Relaxed structures from a DFT study of a regular Si-O bond near the interface of SiO2 on the polar faces of Al0.25Ga0.75N

They can include metastable forms and reference structures, such as a clean host or a free molecule. Learned potentials proposed many of the starting structures, and made any amorphous part.

A reaction's end (Al20Ga59H8N75O73Si33), relaxed in r2SCAN:
268
Lattice="11.4786 0 0 -0.4415 11.4701 0 0.8757 -0.6175 24.9292" pbc="T T T"
N 2.274 8.835 0.44
N 8.473 7.174 0.486
N 4.599 11.054 0.579
N 9.378 4.153 0.676
N 6.219 4.891 0.741
N 3.271 5.714 0.714
N 0.135 6.443 0.695
N 5.401 7.926 0.677
N 1.01 3.391 0.841
N 10.731 9.56 0.835
N 7.761 10.316 0.827
N 1.85 0.408 0.861
N 10.349 1.13 0.921
N 7.199 1.899 0.859
N 4.107 2.697 0.954
Ga 8.008 5.404 1.246
Ga 10.269 7.71 1.225
Ga 4.07 9.292 1.208
Ga 6.769 0.079 1.337
Ga 3.718 0.845 1.296
Ga 11.129 4.696 1.329
Ga 1.896 7.028 1.258
Ga 7.196 8.51 1.298
Al 1.026 10.061 1.278
Ga 8.987 2.388 1.395
Ga 2.759 3.974 1.423
Al 4.996 6.17 1.37
Al 9.46 10.852 1.423
Al 0.568 1.654 1.45
Ga 5.886 3.167 1.494
N 8.007 5.45 3.234
N 1.946 7.016 3.247
N 10.248 7.723 3.204
N 7.13 8.485 3.247
N 4.079 9.226 3.212
N 1.074 9.985 3.194
N 6.746 0.09 3.289
N 3.698 0.856 3.275
N 0.601 1.648 3.314
N 8.946 2.408 3.338
N 11.143 4.692 3.276
N 4.979 6.22 3.271
N 9.417 10.797 3.297
N 5.882 3.208 3.405
N 2.78 4.002 3.356
Ga 1.922 0.331 3.869
Ga 10.296 1.128 3.915
Ga 4.094 2.656 3.936
Ga 1.004 3.44 3.939
Ga 9.364 4.213 3.913
Al 6.291 4.979 3.914
Al 3.235 5.753 3.903
Ga 0.139 6.484 3.864
Ga 8.486 7.224 3.879
Al 5.395 7.99 3.859
Al 2.355 8.762 3.874
Ga 10.754 9.504 3.853
Ga 7.632 10.275 3.901
Ga 4.544 11.022 3.907
Ga 7.182 1.875 3.956
N 1.906 0.345 5.817
N 10.287 1.123 5.848
N 6.292 4.979 5.81
N 3.202 5.765 5.808
N 0.161 6.457 5.84
N 8.489 7.249 5.831
N 5.38 8.032 5.773
N 2.373 8.745 5.802
N 10.743 9.519 5.802
N 7.159 1.845 5.892
N 4.083 2.655 5.877
N 0.966 3.453 5.871
N 9.412 4.222 5.861
N 7.587 10.314 5.856
N 4.564 11.011 5.876
Ga 8.949 2.406 6.444
Al 11.153 4.705 6.442
Al 1.899 6.993 6.42
Ga 10.27 7.743 6.435
Al 4.107 9.259 6.449
Ga 1.027 10.034 6.446
Ga 9.394 10.792 6.422
Al 6.731 0.094 6.468
Ga 3.669 0.848 6.469
Ga 0.584 1.631 6.457
Ga 5.866 3.192 6.482
Ga 2.754 3.968 6.45
Ga 8.048 5.468 6.505
Ga 4.98 6.253 6.501
Ga 7.143 8.511 6.481
N 11.152 4.681 8.326
N 1.902 6.979 8.328
N 6.722 0.117 8.362
N 3.636 0.895 8.427
N 0.614 1.592 8.402
N 8.942 2.397 8.364
N 5.831 3.232 8.439
N 2.784 3.932 8.389
N 10.236 7.766 8.378
N 7.099 8.486 8.446
N 4.138 9.235 8.369
N 1.028 10.098 8.42
N 9.391 10.787 8.354
N 8 5.446 8.457
N 5.029 6.251 8.499
Al 4.085 2.684 8.944
Ga 0.089 6.477 8.931
Ga 2.347 8.772 8.944
Al 1.917 0.382 9.02
Ga 10.273 1.115 8.957
Ga 7.174 1.914 9.015
Ga 1.003 3.409 9.019
Ga 9.385 4.176 9.009
Ga 3.242 5.698 9.041
Ga 10.711 9.538 9.015
Ga 7.615 10.29 8.979
Ga 4.529 11.049 9.019
Al 6.29 4.954 9.133
Ga 8.477 7.241 9.087
Al 5.392 8.014 9.15
N 4.053 2.725 10.788
N 10.268 1.135 10.865
N 9.407 4.115 10.921
N 0.122 6.508 10.851
N 2.309 8.724 10.915
N 7.642 10.299 10.894
N 1.935 0.398 10.979
N 7.226 1.919 10.964
N 0.97 3.336 10.961
N 3.171 5.74 11.033
N 8.498 7.239 11.029
N 10.723 9.575 10.985
N 4.503 11.03 10.997
N 6.291 4.931 11.096
N 5.323 8.081 11.133
Al 1.837 6.97 11.221
Ga 1.036 10.065 11.443
Ga 6.753 0.121 11.517
Ga 3.763 0.986 11.475
Al 0.515 1.582 11.532
Al 8.985 2.383 11.544
Ga 11.17 4.692 11.505
Ga 9.372 10.849 11.5
Ga 5.794 3.083 11.589
Ga 2.72 3.9 11.664
Ga 8.136 5.411 11.67
Ga 10.28 7.749 11.705
Ga 7.192 8.546 11.672
Al 3.947 9.346 11.711
Ga 4.957 6.224 11.801
O 5.112 1.993 13.046
O 11.707 1.079 13.173
O 9.254 2.162 13.243
H 2.774 3.764 13.181
O 11.403 5.163 13.239
H 10.527 7.887 13.214
O 3.039 9.675 13.229
O 6.923 -0.123 13.281
O 8.713 5.273 13.378
O 7.59 8.909 13.43
H 0.356 9.701 13.508
H 0.484 10.449 13.524
O 5.014 6.05 13.625
O 9.114 11.068 13.651
Si 10.277 1.135 13.933
Si 7.549 10.405 14.008
Si 10.107 5.244 14.185
Si 5.258 2.222 14.665
O 6.424 3.373 14.833
O 3.275 7.601 14.795
Si 3.187 9.202 14.792
Si 4.202 6.291 14.999
O 3.777 2.616 15.191
O 10.212 3.998 15.209
O 3.092 5.129 15.25
O 10.128 6.551 15.178
O 4.6 9.828 15.197
O 5.666 0.937 15.541
O 10.609 1.456 15.481
O 7.098 10.518 15.562
O 1.204 3.179 15.681
Si 2.744 3.669 15.846
O 1.97 9.562 15.828
O 7.827 5.533 15.94
Si 5.548 10.883 15.948
Si 11.109 2.937 16.002
Si 7.189 4.018 16.121
O 5.152 6.496 16.337
Si 9.005 6.645 16.321
O 8.694 8.243 16.573
O 10.967 9.67 16.681
O 8.211 2.949 16.779
O 6.013 4.208 17.226
Si 1.034 9.404 17.164
O 3.011 3.738 17.42
Si 9.522 9.379 17.404
O 5.187 10.641 17.486
O 10.701 3.054 17.575
Si 5.67 5.72 17.695
O 8.623 10.701 17.734
O 9.548 6.156 17.769
O 1.123 7.945 17.921
Si 9.159 2.937 18.109
O 1.513 10.546 18.235
O 6.994 6.252 18.521
O 4.444 5.628 18.731
Si 3.183 4.606 18.752
O 9.026 1.567 18.933
Si 8.508 5.756 18.949
O 9.959 8.889 18.892
Si 5.51 -0.414 19.034
O 1.89 5.554 18.956
Si 8.562 0.035 19.078
O 8.664 4.143 19.09
O 4.562 0.901 19.176
Si 1.441 7.073 19.279
O 7.003 0.022 19.413
Si 1.765 -0.356 19.755
O 3.451 3.455 19.841
O 4.55 9.728 19.838
O 2.145 1.204 19.941
O 2.658 7.84 20.018
Si 3.626 1.874 20.099
Si 10.06 9.816 20.23
O 11.281 10.858 20.194
O 8.976 6.486 20.309
O 11.649 6.852 20.289
O 8.769 10.758 20.364
Si 3.336 9.123 20.734
O 2.243 10.312 20.813
Si 10.265 7.1 21.081
O 10.172 8.692 21.364
O 4.332 1.911 21.547
O 5.762 -0.261 22.096
O 3.659 8.665 22.267
Si 5.24 1.156 22.619
O 10.138 6.439 22.592
O 6.161 8.625 23.145
O 5.334 4.163 23.237
O 1.547 7.308 23.227
O 11.482 4.248 23.281
O 2.74 4.702 23.333
O 6.446 1.923 23.392
O 10.174 1.906 23.374
O 8.769 4.098 23.368
O 7.401 6.248 23.389
O 1.535 0.881 23.487
O 4.681 6.593 23.526
O 8.743 8.324 23.541
Si 2.682 8.382 23.548
Ga 6.003 10.358 23.523
O 8.187 -0.569 23.557
O 10.326 10.35 23.61
Ga 7.01 3.712 23.725
Ga 1.173 5.568 23.668
Si 8.959 6.739 23.671
O 1.979 9.862 23.658
O 4.118 0.646 23.756
Si 10.195 3.451 23.787
Si 4.191 5.067 23.84
Si 6.147 7.225 23.827
Ga 11.268 0.592 23.868
Si 2.697 -0.059 24.029
Si 8.852 9.852 23.983
H 1.916 2.764 24.744
H 11.553 9.036 24.743
H 8.032 1.257 24.763
H 5.075 2.13 24.87

A reaction's end (Al20Ga59H8N75O73Si33), relaxed in r2SCAN:
268
Lattice="11.4786 0 0 -0.4415 11.4701 0 0.8757 -0.6175 24.9292" pbc="T T T"
N 8.518 7.173 0.512
N 2.333 8.836 0.46
N 4.667 11.071 0.585
N 9.448 4.154 0.686
N 6.277 4.895 0.748
N 3.336 5.717 0.727
N 0.198 6.44 0.72
N 5.448 7.946 0.694
N 1.926 0.42 0.886
N 10.423 1.13 0.93
N 7.274 1.909 0.864
N 4.182 2.695 0.946
N 1.082 3.394 0.854
N 10.793 9.564 0.856
N 7.828 10.344 0.863
Ga 10.334 7.712 1.24
Ga 4.132 9.314 1.225
Ga 3.794 0.85 1.317
Ga 11.199 4.695 1.349
Ga 8.072 5.398 1.26
Ga 1.962 7.033 1.275
Ga 7.255 8.528 1.315
Al 1.094 10.068 1.289
Ga 6.83 0.094 1.357
Ga 9.064 2.39 1.41
Ga 2.838 3.972 1.429
Al 5.064 6.18 1.379
Al 0.64 1.659 1.468
Ga 5.958 3.171 1.499
Al 9.534 10.859 1.451
N 8.105 5.449 3.245
N 10.344 7.728 3.219
N 4.176 9.238 3.23
N 1.169 9.989 3.207
N 6.841 0.098 3.308
N 3.797 0.86 3.292
N 0.694 1.652 3.33
N 11.239 4.693 3.293
N 5.077 6.226 3.282
N 2.042 7.023 3.259
N 7.227 8.492 3.264
N 9.518 10.803 3.321
N 9.046 2.409 3.353
N 5.981 3.207 3.41
N 2.879 4.001 3.363
Ga 2.02 0.335 3.881
Ga 10.397 1.131 3.944
Ga 4.196 2.658 3.949
Ga 9.464 4.212 3.933
Al 6.393 4.977 3.917
Al 3.331 5.756 3.905
Ga 0.237 6.488 3.875
Ga 8.587 7.225 3.889
Al 5.494 7.998 3.871
Al 2.455 8.77 3.888
Ga 10.854 9.508 3.873
Ga 7.734 10.285 3.916
Ga 4.646 11.029 3.93
Ga 7.284 1.88 3.974
Ga 1.104 3.442 3.954
N 2.033 0.349 5.826
N 6.422 4.968 5.809
N 3.319 5.77 5.804
N 0.287 6.463 5.846
N 8.622 7.246 5.841
N 5.51 8.037 5.788
N 2.503 8.752 5.816
N 10.87 9.522 5.822
N 10.416 1.124 5.878
N 7.291 1.845 5.91
N 4.213 2.656 5.889
N 1.09 3.456 5.886
N 9.537 4.219 5.88
N 7.723 10.323 5.87
N 4.698 11.018 5.902
Ga 2.883 3.972 6.449
Al 2.023 7.001 6.428
Al 6.874 0.095 6.491
Ga 3.792 0.849 6.485
Ga 0.719 1.632 6.481
Ga 9.078 2.405 6.476
Ga 5.999 3.186 6.498
Al 11.28 4.716 6.454
Ga 8.173 5.466 6.516
Ga 5.105 6.24 6.475
Ga 10.405 7.744 6.457
Ga 7.289 8.52 6.477
Al 4.238 9.266 6.464
Ga 1.157 10.041 6.463
Ga 9.528 10.792 6.459
N 11.297 4.704 8.336
N 2.046 6.995 8.336
N 6.902 0.113 8.391
N 3.789 0.892 8.442
N 0.785 1.595 8.425
N 9.095 2.39 8.401
N 2.941 3.943 8.379
N 10.401 7.766 8.399
N 7.285 8.495 8.434
N 4.304 9.243 8.401
N 1.192 10.104 8.426
N 9.555 10.786 8.395
N 5.99 3.213 8.457
N 8.143 5.441 8.469
N 5.178 6.223 8.452
Al 4.23 2.686 8.945
Ga 10.449 1.118 8.988
Ga 1.157 3.435 9.003
Ga 9.54 4.178 9.023
Ga 3.387 5.713 9.03
Ga 0.249 6.486 8.981
Al 5.59 7.963 9.049
Ga 2.489 8.782 8.956
Ga 7.789 10.288 9.04
Ga 4.706 11.089 9.017
Al 2.079 0.369 9.08
Ga 7.333 1.902 9.066
Al 6.429 4.942 9.131
Ga 8.644 7.236 9.088
Ga 10.895 9.536 9.059
N 4.202 2.723 10.776
N 10.484 1.15 10.894
N 1.143 3.41 10.923
N 9.566 4.117 10.931
N 0.309 6.537 10.918
N 2.552 8.752 10.948
N 2.114 0.388 11.031
N 7.385 1.892 11.04
N 3.333 5.768 11.001
N 8.666 7.221 11.023
N 5.556 7.99 10.983
N 10.947 9.556 10.998
N 7.849 10.286 10.979
N 4.716 11.044 11.033
N 6.414 4.916 11.101
Al 2.029 7.013 11.281
Al 4.283 9.273 11.263
Al 0.748 1.663 11.508
Ga 11.324 4.71 11.547
Ga 9.623 10.846 11.509
Ga 3.918 0.998 11.564
Al 9.168 2.381 11.568
Ga 5.926 3.062 11.579
Ga 2.887 3.936 11.628
Ga 8.264 5.398 11.643
Ga 6.976 0.094 11.674
Ga 10.445 7.77 11.738
Ga 7.359 8.502 11.65
Ga 1.222 10.048 11.688
Ga 5.088 6.207 11.808
O 5.049 1.861 13.022
H 2.942 3.882 13.144
O 0.587 1.605 13.22
O 9.42 2.107 13.255
O 11.366 5.142 13.305
H 10.427 7.901 13.262
O 7.136 -0.187 13.444
O 8.665 5.166 13.378
O 7.127 8.633 13.45
O 1.465 9.498 13.411
O 9.942 11.126 13.453
O 4.926 6.122 13.635
Si 10.647 1.297 13.891
H 9.4 10.6 14.088
Si 10.042 5.203 14.21
Si 7.046 9.982 14.325
O 3.201 7.809 14.549
Si 5.07 2.225 14.629
O 6.251 3.359 14.727
Si 2.429 9.243 14.664
O 3.563 10.422 14.651
Si 4.038 6.454 14.947
H 8.368 10.191 14.968
O 3.606 2.743 15.085
O 2.916 5.289 15.225
O 9.983 6.527 15.183
O 10.093 3.987 15.274
O 10.746 1.462 15.491
O 5.978 9.92 15.543
O 5.438 0.954 15.551
O 1.077 3.36 15.819
Si 2.631 3.808 15.828
O 7.612 5.543 15.83
Si 4.675 10.853 15.764
Si 6.971 4.046 16.02
Si 11.012 2.967 16.092
O 1.681 9.309 16.076
Si 8.804 6.588 16.273
O 4.89 6.624 16.364
O 8.408 8.159 16.513
O 10.677 9.588 16.649
O 7.988 2.982 16.681
O 5.769 4.27 17.086
Si 0.671 9.312 17.309
Si 9.217 9.325 17.31
O 4.128 10.586 17.255
O 2.998 3.789 17.383
O 8.314 10.661 17.487
O 10.448 2.968 17.624
Si 5.431 5.75 17.661
O 9.315 6.086 17.73
Si 8.865 2.887 18.047
O 0.754 7.869 18.059
O 1.084 10.495 18.362
O 6.779 6.235 18.478
Si 4.963 -0.463 18.77
O 6.544 -0.208 18.816
Si 8.129 -0.057 18.803
O 8.569 1.489 18.784
Si 2.998 4.574 18.773
O 4.271 5.587 18.779
O 9.619 8.899 18.826
Si 8.273 5.7 18.914
O 8.383 4.081 19.05
O 1.666 5.48 18.952
O 4.232 0.947 19.088
Si 1.203 6.98 19.34
O 4.106 9.788 19.764
Si 1.373 -0.445 19.901
O 3.112 3.387 19.857
O 2.469 7.699 20.042
Si 3.367 1.821 20.148
O 8.275 10.696 20.143
O 1.912 1.064 20.161
Si 9.629 9.821 20.169
O 8.762 6.392 20.287
O 10.844 10.886 20.279
O 11.43 6.818 20.363
Si 3.03 9.051 20.725
O 1.777 10.069 20.895
Si 10.008 7.081 21.061
O 9.756 8.672 21.284
O 4.252 1.868 21.505
O 5.815 -0.24 22.042
O 3.577 8.654 22.21
Si 5.237 1.16 22.559
O 10.022 6.445 22.573
O 5.375 4.211 23.221
O 6.123 8.651 23.154
O 6.434 1.949 23.329
O 11.489 4.296 23.27
O 1.544 7.316 23.282
O 10.248 1.908 23.383
O 8.797 4.077 23.392
O 2.775 4.699 23.358
O 7.385 6.251 23.421
O 1.591 0.872 23.505
Ga 6.044 10.399 23.496
O 8.237 -0.562 23.561
O 4.673 6.628 23.553
O 8.706 8.327 23.636
Si 2.708 8.369 23.57
O 10.367 10.332 23.61
O 4.172 0.62 23.737
Ga 7.033 3.715 23.721
Ga 1.211 5.567 23.692
Si 8.935 6.741 23.721
O 2.023 9.855 23.723
Si 10.238 3.455 23.796
Si 6.148 7.255 23.846
Ga 11.323 0.576 23.877
Si 4.226 5.083 23.855
Si 8.894 9.862 24.019
Si 2.754 -0.062 24.057
H 8.122 1.259 24.767
H 1.986 2.765 24.758
H 11.616 9.038 24.764
H 5.155 2.111 24.861

A reaction's end (Al20Ga59H8N75O73Si33), relaxed in HSE06:
268
Lattice="11.4786 0 0 -0.4415 11.4701 0 0.8757 -0.6175 24.9292" pbc="T T T"
N 2.274 8.837 0.449
N 8.469 7.181 0.494
N 4.593 11.057 0.591
N 9.372 4.158 0.683
N 6.213 4.893 0.745
N 3.268 5.715 0.717
N 0.133 6.445 0.702
N 5.398 7.928 0.687
N 1.005 3.393 0.85
N 10.728 9.561 0.842
N 7.752 10.316 0.843
N 1.848 0.409 0.874
N 10.341 1.137 0.932
N 7.191 1.903 0.87
N 4.101 2.696 0.962
Ga 8 5.408 1.246
Ga 10.266 7.711 1.229
Ga 4.066 9.294 1.213
Ga 6.762 0.082 1.345
Ga 3.713 0.846 1.308
Ga 11.124 4.698 1.332
Ga 1.893 7.03 1.26
Ga 7.189 8.509 1.304
Al 1.023 10.062 1.279
Ga 8.978 2.394 1.4
Ga 2.756 3.975 1.425
Al 4.99 6.171 1.373
Al 9.456 10.855 1.424
Al 0.561 1.655 1.456
Ga 5.878 3.17 1.499
N 7.997 5.45 3.233
N 1.938 7.013 3.246
N 10.238 7.72 3.205
N 7.12 8.484 3.249
N 4.07 9.226 3.214
N 1.066 9.983 3.196
N 6.734 0.09 3.294
N 3.69 0.856 3.283
N 0.592 1.647 3.318
N 8.934 2.409 3.341
N 11.133 4.693 3.277
N 4.969 6.219 3.272
N 9.406 10.796 3.298
N 5.871 3.208 3.409
N 2.771 4.001 3.357
Ga 10.743 9.502 3.845
Ga 1.913 0.328 3.866
Ga 10.284 1.128 3.907
Ga 4.084 2.657 3.938
Ga 0.994 3.442 3.935
Ga 9.354 4.213 3.911
Al 6.282 4.977 3.913
Al 3.225 5.752 3.903
Ga 0.131 6.483 3.862
Ga 8.474 7.221 3.878
Al 5.384 7.988 3.857
Al 2.347 8.758 3.871
Ga 7.62 10.274 3.896
Ga 4.534 11.019 3.908
Ga 7.17 1.875 3.957
N 1.893 0.341 5.814
N 10.271 1.12 5.84
N 6.279 4.974 5.807
N 3.19 5.759 5.806
N 0.148 6.454 5.835
N 8.474 7.245 5.826
N 5.368 8.026 5.768
N 2.36 8.739 5.797
N 10.726 9.514 5.793
N 7.572 10.31 5.849
N 7.144 1.843 5.89
N 4.069 2.651 5.878
N 0.955 3.451 5.865
N 9.398 4.22 5.856
N 4.549 11.007 5.874
Ga 0.566 1.629 6.441
Ga 8.934 2.404 6.435
Ga 2.74 3.963 6.446
Al 11.139 4.701 6.435
Al 1.887 6.986 6.413
Ga 10.254 7.737 6.424
Al 4.095 9.251 6.437
Ga 1.01 10.027 6.429
Ga 9.377 10.789 6.408
Al 6.717 0.089 6.46
Ga 3.655 0.844 6.464
Ga 5.851 3.189 6.479
Ga 8.033 5.464 6.499
Ga 4.968 6.247 6.494
Ga 7.129 8.508 6.473
N 11.134 4.673 8.317
N 1.887 6.97 8.321
N 9.367 10.782 8.338
N 6.702 0.111 8.351
N 3.618 0.886 8.426
N 0.589 1.59 8.382
N 8.923 2.393 8.353
N 5.814 3.228 8.434
N 2.769 3.925 8.384
N 7.983 5.44 8.45
N 10.216 7.756 8.363
N 7.084 8.48 8.434
N 4.122 9.224 8.354
N 1.004 10.085 8.397
N 5.014 6.242 8.488
Ga 10.25 1.108 8.935
Al 4.071 2.681 8.937
Ga 0.07 6.47 8.912
Ga 2.33 8.766 8.921
Al 1.883 0.371 8.978
Ga 7.157 1.908 9.004
Ga 0.986 3.402 9.006
Ga 9.367 4.171 8.999
Ga 3.23 5.691 9.032
Ga 10.682 9.529 8.991
Ga 7.594 10.285 8.966
Ga 4.516 11.029 8.998
Al 6.274 4.949 9.132
Ga 8.457 7.232 9.078
Al 5.379 8.003 9.135
N 10.242 1.125 10.84
N 4.039 2.706 10.788
N 11.582 6.501 10.829
N 1.888 0.379 10.927
N 7.209 1.909 10.946
N 0.95 3.327 10.947
N 9.389 4.112 10.911
N 2.282 8.721 10.887
N 7.613 10.297 10.878
N 3.154 5.734 11.022
N 8.478 7.231 11.017
N 10.684 9.567 10.956
N 4.474 11.008 10.986
N 6.273 4.925 11.095
N 5.31 8.068 11.107
Al 1.818 6.964 11.187
Ga 3.699 0.947 11.348
Ga 0.992 10.048 11.389
Ga 6.725 0.119 11.51
Al 0.485 1.572 11.494
Al 8.968 2.376 11.52
Ga 11.152 4.687 11.494
Ga 9.343 10.844 11.481
Ga 5.786 3.076 11.595
Ga 2.701 3.89 11.653
Ga 8.122 5.406 11.671
Ga 10.261 7.741 11.687
Ga 7.174 8.543 11.652
Al 3.929 9.307 11.698
Ga 4.94 6.223 11.794
O 11.693 1.042 13.13
O 5.192 2.08 13.082
O 9.263 2.166 13.216
H 2.76 3.755 13.175
O 11.394 5.18 13.219
H 10.528 7.891 13.197
O 3.063 9.508 13.238
O 6.901 -0.135 13.267
O 8.72 5.283 13.376
O 7.579 8.912 13.405
H 0.564 9.795 13.435
H 0.481 10.555 13.393
O 4.99 6.136 13.622
O 9.091 11.074 13.624
Si 10.272 1.13 13.904
Si 7.531 10.402 13.99
Si 10.112 5.253 14.182
Si 5.309 2.276 14.69
Si 3.196 9.195 14.835
O 6.439 3.448 14.893
Si 4.243 6.287 15.042
O 3.343 7.619 15.022
O 3.812 2.613 15.217
O 10.251 4.005 15.199
O 3.128 5.118 15.226
O 10.137 6.554 15.182
O 4.538 9.97 15.201
O 10.634 1.462 15.44
O 7.088 10.506 15.544
O 5.761 1.008 15.57
O 1.237 3.171 15.67
Si 2.772 3.671 15.844
O 1.933 9.573 15.811
Si 11.141 2.932 15.979
O 7.867 5.529 15.989
Si 5.562 10.938 15.954
Si 7.232 4.021 16.182
Si 9.035 6.647 16.344
O 5.226 6.407 16.361
O 8.706 8.238 16.59
O 10.958 9.677 16.698
O 8.27 2.94 16.785
Si 1.028 9.414 17.163
O 6.098 4.17 17.333
O 3.026 3.776 17.416
Si 9.519 9.381 17.42
O 5.225 10.674 17.495
O 10.749 3.029 17.557
Si 5.721 5.686 17.749
O 8.614 10.696 17.748
O 9.589 6.172 17.789
O 1.13 7.965 17.936
Si 9.216 2.927 18.111
O 1.511 10.562 18.224
O 7.037 6.241 18.569
Si 3.199 4.619 18.76
O 4.477 5.619 18.763
O 9.069 1.563 18.941
O 9.956 8.895 18.906
Si 5.532 -0.393 19.043
O 1.914 5.574 18.965
Si 8.559 5.749 18.966
Si 8.576 0.043 19.091
O 8.737 4.138 19.091
O 4.577 0.914 19.187
Si 1.464 7.091 19.286
O 7.02 0.049 19.434
Si 1.771 -0.353 19.745
O 3.444 3.454 19.837
O 4.569 9.751 19.847
O 2.155 1.203 19.94
O 2.693 7.85 20.009
Si 3.63 1.878 20.101
Si 10.068 9.822 20.237
O 11.292 10.858 20.193
O 9.023 6.47 20.328
O 11.685 6.877 20.314
O 8.782 10.767 20.375
Si 3.353 9.135 20.731
O 2.249 10.309 20.795
Si 10.294 7.112 21.098
O 10.182 8.702 21.373
O 4.326 1.919 21.552
O 5.763 -0.242 22.121
O 3.656 8.678 22.268
Si 5.228 1.17 22.631
O 10.149 6.462 22.613
O 5.346 4.204 23.227
O 1.563 7.309 23.242
O 6.155 8.634 23.167
O 11.478 4.26 23.295
O 2.747 4.708 23.342
O 6.421 1.946 23.409
O 10.178 1.919 23.384
O 8.768 4.109 23.382
O 7.402 6.261 23.399
O 1.528 0.877 23.514
O 4.674 6.613 23.545
Ga 6 10.367 23.537
O 8.183 -0.563 23.585
O 8.734 8.333 23.553
Si 2.692 8.384 23.555
O 10.316 10.354 23.647
Ga 7.007 3.726 23.728
Ga 1.18 5.57 23.675
Si 8.958 6.751 23.68
O 1.989 9.863 23.677
O 4.107 0.655 23.763
Si 10.193 3.462 23.796
Si 4.195 5.081 23.844
Si 6.146 7.232 23.84
Ga 11.26 0.598 23.88
Si 2.695 -0.058 24.046
Si 8.844 9.855 24.005
H 8.024 1.257 24.776
H 1.909 2.755 24.756
H 11.551 9.043 24.753
H 5.075 2.12 24.88
